Relaxed structures: P63mc AlN(10-10) on R-3m CaGa2As2(10-14)

5 cells of AlN(10-10) on 2 of CaGa2As2(10-14), with [2-423] along [1-210]; the film is strained by +0.4% and −2.5% in the plane and +0.8% along its normal. The learned potential PET-MAD placed the film on the substrate, for up to three pairs of terminations. DFT then relaxed up to 6 Å on each side of the interface, with the rest of the substrate held and the rest of the film rigid, and the same atoms of each slab alone.

The strained slab of P63mc AlN(10-10) alone (70 Al and 70 N atoms), relaxed in r2SCAN+rVV10:
140
Lattice="-7.9522 0 0 -3.9761 -9.4823 0 0 0 30.24" pbc="T T F"
N -6.855 -8.836 6.568
N -9.24 -6.939 6.568
N -3.674 -5.043 6.568
N -6.059 -3.146 6.568
N -8.445 -1.25 6.568
Al -10.367 -8.268 6.783
Al -4.801 -6.372 6.783
Al -7.186 -4.475 6.783
Al -1.62 -2.579 6.783
Al -4.005 -0.682 6.783
Al -5.299 -9.333 7.37
Al -7.685 -7.436 7.37
Al -10.07 -5.54 7.37
Al -4.504 -3.644 7.37
Al -6.889 -1.747 7.37
N -4.073 -7.897 7.458
N -6.458 -6.001 7.458
N -8.844 -4.104 7.458
N -3.277 -2.208 7.458
N -5.663 -0.311 7.458
N -8.036 -7.872 9.241
N -10.422 -5.975 9.241
N -4.855 -4.079 9.241
N -7.241 -2.182 9.241
N -1.674 -0.286 9.241
Al -9.249 -9.305 9.285
Al -3.682 -7.408 9.285
Al -6.068 -5.512 9.285
Al -8.454 -3.615 9.285
Al -2.887 -1.719 9.285
Al -6.481 -8.373 10.149
Al -8.867 -6.477 10.149
Al -3.3 -4.58 10.149
Al -5.686 -2.684 10.149
Al -8.071 -0.787 10.149
N -10.822 -8.825 10.169
N -5.255 -6.928 10.169
N -7.641 -5.032 10.169
N -2.074 -3.136 10.169
N -4.46 -1.239 10.17
N -6.843 -8.82 11.951
Al -10.45 -8.364 11.958
N -9.229 -6.923 11.951
Al -4.883 -6.468 11.958
N -3.663 -5.027 11.951
Al -7.269 -4.571 11.958
N -6.048 -3.131 11.951
Al -1.702 -2.675 11.958
N -8.434 -1.234 11.951
Al -4.088 -0.778 11.958
Al -5.281 -9.313 12.87
N -4.061 -7.871 12.877
Al -7.666 -7.416 12.87
N -6.447 -5.974 12.877
Al -10.052 -5.52 12.87
N -8.832 -4.078 12.877
Al -4.486 -3.623 12.87
N -3.266 -2.182 12.877
Al -6.871 -1.727 12.87
N -5.651 -0.285 12.877
Al -9.257 -9.312 14.664
N -8.036 -7.872 14.657
Al -3.691 -7.416 14.664
N -10.422 -5.975 14.657
Al -6.076 -5.52 14.664
N -4.855 -4.079 14.657
Al -8.462 -3.623 14.664
N -7.241 -2.182 14.657
Al -2.895 -1.727 14.664
N -1.674 -0.286 14.657
N -10.82 -8.819 15.583
Al -6.474 -8.365 15.576
N -5.254 -6.923 15.583
Al -8.859 -6.468 15.576
N -7.639 -5.026 15.583
Al -3.293 -4.572 15.576
N -2.073 -3.13 15.583
Al -5.678 -2.675 15.576
N -4.459 -1.233 15.583
Al -8.064 -0.779 15.576
N -6.843 -8.82 17.363
Al -10.45 -8.364 17.37
N -9.229 -6.923 17.363
Al -4.883 -6.468 17.37
N -3.663 -5.027 17.363
Al -7.269 -4.571 17.37
N -6.048 -3.131 17.363
Al -1.702 -2.675 17.37
N -8.434 -1.234 17.363
Al -4.088 -0.778 17.37
Al -5.281 -9.313 18.283
N -4.061 -7.871 18.29
Al -7.666 -7.416 18.283
N -6.447 -5.974 18.29
Al -10.052 -5.52 18.283
N -8.832 -4.078 18.29
Al -4.486 -3.623 18.283
N -3.266 -2.182 18.29
Al -6.871 -1.727 18.283
N -5.651 -0.285 18.29
Al -9.263 -9.322 20.083
N -8.039 -7.878 20.071
Al -3.696 -7.425 20.083
N -10.425 -5.982 20.071
Al -6.082 -5.529 20.083
N -4.858 -4.085 20.071
Al -8.468 -3.632 20.083
N -7.244 -2.189 20.071
Al -2.901 -1.736 20.083
N -1.678 -0.292 20.071
Al -6.464 -8.355 20.947
Al -8.85 -6.458 20.947
Al -3.283 -4.562 20.947
Al -5.669 -2.666 20.947
Al -8.054 -0.769 20.947
N -10.818 -8.82 20.991
N -5.252 -6.923 20.991
N -7.637 -5.027 20.991
N -2.071 -3.131 20.991
N -4.457 -1.234 20.991
N -6.854 -8.847 22.782
N -9.24 -6.95 22.782
N -3.673 -5.054 22.782
N -6.059 -3.157 22.782
N -8.445 -1.261 22.782
Al -10.464 -8.385 22.857
Al -4.898 -6.489 22.857
Al -7.283 -4.592 22.857
Al -1.717 -2.696 22.857
Al -4.102 -0.799 22.857
Al -5.198 -9.218 23.449
Al -7.583 -7.321 23.449
Al -9.969 -5.425 23.449
Al -4.402 -3.528 23.449
Al -6.788 -1.632 23.449
N -4.069 -7.889 23.658
N -6.455 -5.992 23.658
N -8.84 -4.096 23.658
N -3.274 -2.2 23.658
N -5.66 -0.303 23.658
